Relaxed surfaces of Pt3Sn2Sb4 (Pm)

Miller indices refer to the conventional cell with roughly a = 8.4 Å, b = 4.0 Å, c = 12.7 Å, beta = 97.1°. A slab's termination, or an adsorbate's site, needn't be the most stable one. Unless it was free, the lattice is the bulk crystal's, which may come from another functional.

A (001) slab (6 Pt, 8 Sb and 4 Sn atoms), relaxed in PBEsol with the first 6 atoms held:
18
Lattice="3.9544 0 0 0 8.4205 0 0 0 26.2778" pbc="T T F"
Sb 0 7.84 11.333
Sb 1.977 4.972 12.463
Pt 1.977 7.533 13.098
Pt 0 3.324 13.172
Sb 1.977 1.662 13.822
Sn 0 7.292 14.913
Sn 0 3.922 7.578
Sb 1.977 8.375 8.294
Pt 1.977 2.51 8.937
Pt 0 6.716 8.944
Sb 1.977 5.106 9.633
Sn 0 2.195 10.712
Sb 0 4.518 15.569
Sb 1.977 1.529 16.652
Pt 1.977 4.141 17.281
Pt 0 8.342 17.353
Sb 1.977 6.691 17.989
Sn 0 2.761 18.697

A (001) slab (12 Pt, 16 Sb and 8 Sn atoms), relaxed in PBEsol with the first 14 atoms held:
36
Lattice="7.9088 0 0 0 8.4205 0 0 0 26.8584" pbc="T T F"
Sn 0 2.206 11.339
Sn 3.954 2.206 11.339
Sb 0 7.84 11.914
Sb 3.954 7.84 11.914
Sb 1.977 4.972 13.044
Sb 5.932 4.972 13.044
Pt 1.977 7.533 13.679
Pt 5.932 7.533 13.679
Pt 0 3.324 13.753
Pt 3.954 3.324 13.753
Sb 1.977 1.662 14.403
Sb 5.932 1.662 14.403
Sn 0 7.292 15.494
Sn 3.954 7.292 15.494
Sn 0 6.927 6.933
Sn 0 3.87 8.06
Sn 3.954 3.862 8.125
Sb 1.993 8.34 8.749
Sb 5.916 8.34 8.749
Pt 1.973 2.506 9.521
Pt 5.936 2.506 9.521
Pt 3.954 6.666 9.519
Pt 0 6.628 9.637
Sb 2.001 5.06 10.237
Sb 5.908 5.06 10.237
Sb 3.954 4.539 16.091
Sb 0 4.51 16.187
Sb 1.885 1.618 17.281
Sb 6.024 1.618 17.281
Pt 2.052 4.222 17.782
Pt 5.857 4.222 17.782
Pt 3.954 0.035 17.868
Pt 0 8.312 17.872
Sb 2.019 6.739 18.505
Sb 5.89 6.739 18.505
Sn 3.954 2.804 19.207

A (11-2) slab (24 Pt, 32 Sb and 16 Sn atoms), relaxed in PBEsol with the first 36 atoms held:
72
Lattice="9.3028 0 0 4.5903 14.1698 0 0 0 25.171" pbc="T T F"
Sn 1.07 2.358 10.336
Sb 11.612 8.357 10.34
Sb 10.358 11.823 10.34
Sb 6.932 13.116 10.317
Sb 7.014 3.648 10.35
Sb 5.746 7.091 10.354
Pt -0.001 -0.001 10.993
Pt 9.318 4.745 11.001
Pt 4.677 4.753 11.002
Pt 4.628 9.422 11.015
Pt 9.28 9.488 10.981
Pt 9.261 14.159 11.008
Sb 6.936 10.564 11.643
Sb 6.976 1.097 11.654
Sn 3.613 2.392 11.663
Sb 2.324 5.808 11.671
Sn 8.268 7.126 11.67
Sn 12.871 11.81 11.676
Sb 0.661 0.595 13.495
Sn 8.692 4.006 13.513
Sb 5.333 5.297 13.527
Sb 4.065 8.739 13.532
Sb 9.931 10.005 13.518
Sb 8.677 13.471 13.517
Pt 2.989 1.638 14.186
Pt 7.621 1.647 14.17
Pt 2.996 6.401 14.179
Pt 7.637 6.393 14.178
Pt 7.599 11.136 14.158
Pt 12.25 11.07 14.192
Sb 5.295 2.745 14.831
Sn 1.932 4.041 14.841
Sb 9.946 7.456 14.848
Sn 6.587 8.774 14.848
Sb 5.255 12.212 14.821
Sn 11.19 13.458 14.854
Sb 7.27 5.554 7.145
Sb 11.877 10.275 7.139
Sb 8.622 2.152 7.222
Sb 3.906 6.867 7.201
Sb 8.534 11.579 7.154
Sn 2.617 0.816 7.494
Pt 1.596 3.186 7.947
Pt 6.34 3.215 7.913
Pt 10.946 7.937 7.906
Pt 10.859 12.531 7.941
Pt 6.257 12.567 7.898
Pt 6.232 7.809 7.954
Sn 5.35 0.814 8.443
Sb 3.957 4.277 8.407
Sn 9.816 5.586 8.443
Sb 8.566 8.996 8.389
Sn 5.137 10.214 8.424
Sb 13.205 13.681 8.395
Sn 6.906 5.645 16.704
Sb 2.353 0.952 16.769
Sb 8.24 2.214 16.768
Sb 3.612 6.92 16.792
Sb 11.642 10.387 16.784
Sb 8.227 11.651 16.788
Pt 1.305 3.301 17.26
Pt 5.865 3.301 17.286
Pt 5.958 8.048 17.266
Pt 10.554 8.064 17.274
Pt 10.59 12.731 17.281
Pt 5.862 12.796 17.259
Sn 9.605 5.666 17.677
Sn 5.002 0.9 17.784
Sn 4.993 10.401 17.777
Sb 3.589 4.33 18.025
Sb 8.257 9.049 18.013
Sb 12.883 13.785 18.014

A (20-1) slab (18 Pt, 24 Sb and 12 Sn atoms), relaxed in PBEsol with the first 18 atoms held:
54
Lattice="3.9544 0 0 0 25.7374 0 0 0 26.0658" pbc="T T F"
Sb 1.977 8.286 11.285
Sb 1.977 16.828 11.255
Sb 1.977 25.43 11.26
Sn 0 2.594 12.412
Sn 0 11.141 12.409
Sn 0 19.709 12.434
Pt 0 0.001 13.005
Pt 1.977 4.317 13.031
Pt 1.977 12.88 13.03
Pt 0 17.113 13.017
Pt 1.977 21.424 13.042
Pt 0 8.547 13.051
Sb 0 5.977 13.704
Sb 0 14.547 13.68
Sn 0 23.146 13.656
Sb 1.977 0.26 14.759
Sb 1.977 8.863 14.811
Sb 1.977 17.458 14.777
Sb 1.977 3.578 7.553
Sb 1.977 12.074 7.611
Sb 1.977 20.724 7.584
Sn 0 7.568 8.296
Sn 0 16.167 8.279
Sn 0 24.738 8.291
Pt 1.977 0.782 8.833
Pt 1.977 9.341 8.824
Pt 1.977 17.957 8.849
Pt 0 4.949 8.913
Pt 0 13.534 8.905
Pt 0 22.121 8.939
Sb 0 2.368 9.588
Sn 0 10.924 9.632
Sb 0 19.532 9.61
Sb 1.977 5.483 10.61
Sb 1.977 14.029 10.586
Sb 1.977 22.626 10.643
Sb 1.977 3.061 15.419
Sb 1.977 11.66 15.425
Sb 1.977 20.261 15.432
Sn 0 6.161 16.479
Sn 0 14.79 16.483
Sn 0 23.341 16.458
Pt 0 3.512 17.123
Pt 0 12.156 17.111
Pt 0 20.689 17.137
Pt 1.977 7.76 17.231
Pt 1.977 16.446 17.199
Pt 1.977 24.994 17.213
Sb 0 0.927 17.817
Sn 0 9.538 17.769
Sb 0 18.111 17.847
Sb 1.977 4.964 18.438
Sb 1.977 13.51 18.449
Sb 1.977 22.156 18.444

A (101) slab (12 Pt, 16 Sb and 8 Sn atoms), relaxed in PBEsol with the first 18 atoms held:
36
Lattice="3.9544 0 0 0 16.0148 0 0 0 26.0264" pbc="T T F"
Sb 1.977 3.951 10.472
Sb 1.977 9.261 10.467
Sb 1.977 14.581 10.481
Pt 0 10.803 11.341
Pt 0 0.105 11.384
Pt 0 5.478 11.396
Sb 1.977 1.682 12.239
Sb 1.977 7.036 12.273
Sb 1.977 12.32 12.259
Sb 0 4.345 13.792
Sn 0 9.653 13.754
Sb 0 14.997 13.784
Pt 1.977 2.769 14.644
Pt 1.977 8.083 14.69
Pt 1.977 13.435 14.655
Sn 0 1.194 15.577
Sn 0 6.521 15.625
Sn 0 11.848 15.601
Sb 0 9.575 6.87
Sb 0 14.732 6.978
Sn 0 4.228 7.444
Pt 1.977 8.322 8.093
Pt 1.977 13.503 8.143
Pt 1.977 2.708 8.201
Sn 0 0.985 8.822
Sn 0 11.754 8.778
Sn 0 6.708 8.945
Sb 1.977 3.655 17.163
Sb 1.977 8.962 17.202
Sb 1.977 14.316 17.163
Pt 0 15.96 17.846
Pt 0 5.269 17.893
Pt 0 10.608 17.878
Sb 1.977 1.356 18.871
Sb 1.977 6.681 18.937
Sb 1.977 12.022 18.88
